Relaxed crystal structures

CdZnO2 (P3m1), relaxed in HSE06:
{"group": "P3m1", "cell": {"a": 3.402, "c": 5.602}, "sites": [["Cd", "1a", 0, 0, 0], ["Zn", "1b", "1/3", "2/3", 0.4956], ["O", "1a", 0, 0, 0.3923], ["O", "1b", "1/3", "2/3", 0.8433]]}

Li2ZnGeO4 (I-4), relaxed in HSE06:
{"group": "I-4", "cell": {"a": 4.461, "c": 8.73}, "sites": [["Li", "2a", 0, 0, 0], ["Ge", "2b", 0, 0, 0.5], ["Li", "2c", 0, 0.5, 0.25], ["Zn", "2d", 0, 0.5, 0.75], ["O", "8g", 0.2722, 0.2725, 0.1168]]}

Li2ZnTiO4 (I-4), relaxed in HSE06:
{"group": "I-4", "cell": {"a": 4.491, "c": 8.879}, "sites": [["Li", "2a", 0, 0, 0], ["Ti", "2b", 0, 0, 0.5], ["Li", "2c", 0, 0.5, 0.25], ["Zn", "2d", 0, 0.5, 0.75], ["O", "8g", 0.2686, 0.2657, 0.1185]]}

Li2ZnHfO4 (I-4), relaxed in HSE06:
{"group": "I-4", "cell": {"a": 4.566, "c": 9.209}, "sites": [["Li", "2a", 0, 0, 0], ["Hf", "2b", 0, 0, 0.5], ["Li", "2c", 0, 0.5, 0.25], ["Zn", "2d", 0, 0.5, 0.75], ["O", "8g", 0.2565, 0.2509, 0.1235]]}

Na2ZnSiO4 (I-4), relaxed in HSE06:
{"group": "I-4", "cell": {"a": 5.011, "c": 7.95}, "sites": [["Na", "2a", 0, 0, 0], ["Si", "2b", 0, 0, 0.5], ["Na", "2c", 0, 0.5, 0.25], ["Zn", "2d", 0, 0.5, 0.75], ["O", "8g", 0.3364, 0.2825, 0.1141]]}

Li2ZnTiO4 (I-42m), relaxed in HSE06:
{"group": "I-42m", "cell": {"a": 4.474, "c": 8.864}, "sites": [["Zn", "2a", 0, 0, 0], ["Ti", "2b", 0, 0, 0.5], ["Li", "4d", 0, 0.5, 0.25], ["O", "8i", 0.2653, 0.2653, 0.1178]]}

Li2ZnGeO4 (I-42m), relaxed in HSE06:
{"group": "I-42m", "cell": {"a": 4.411, "c": 8.815}, "sites": [["Zn", "2a", 0, 0, 0], ["Ge", "2b", 0, 0, 0.5], ["Li", "4d", 0, 0.5, 0.25], ["O", "8i", 0.2711, 0.2711, 0.1171]]}

Li2ZnTiO4 (P2/m), relaxed in HSE06:
{"group": "P2/m", "cell": {"a": 5.174, "b": 2.945, "c": 5.123, "beta": 110.35}, "sites": [["Ti", "1a", 0, 0, 0], ["Zn", "1e", 0.5, 0.5, 0], ["Li", "1f", 0, 0.5, 0.5], ["Li", "1g", 0.5, 0, 0.5], ["O", "2m", 0.7652, 0, 0.2221], ["O", "2n", 0.2224, 0.5, 0.2328]]}

Li2ZnTiO4 (Pm), relaxed in HSE06:
{"group": "Pm", "cell": {"a": 5.587, "b": 3.252, "c": 4.982, "beta": 89.4}, "sites": [["Ti", "1b", 0.5, 0.5, 0], ["Zn", "1b", 0.8578, 0.5, 0.4844], ["Li", "1a", 0.9898, 0, 0.0074], ["Li", "1a", 0.3222, 0, 0.4807], ["O", "1a", 0.3575, 0, 0.8911], ["O", "1b", 0.8016, 0.5, 0.8926], ["O", "1b", 0.5029, 0.5, 0.3536], ["O", "1a", 1.0047, 0, 0.3834]]}
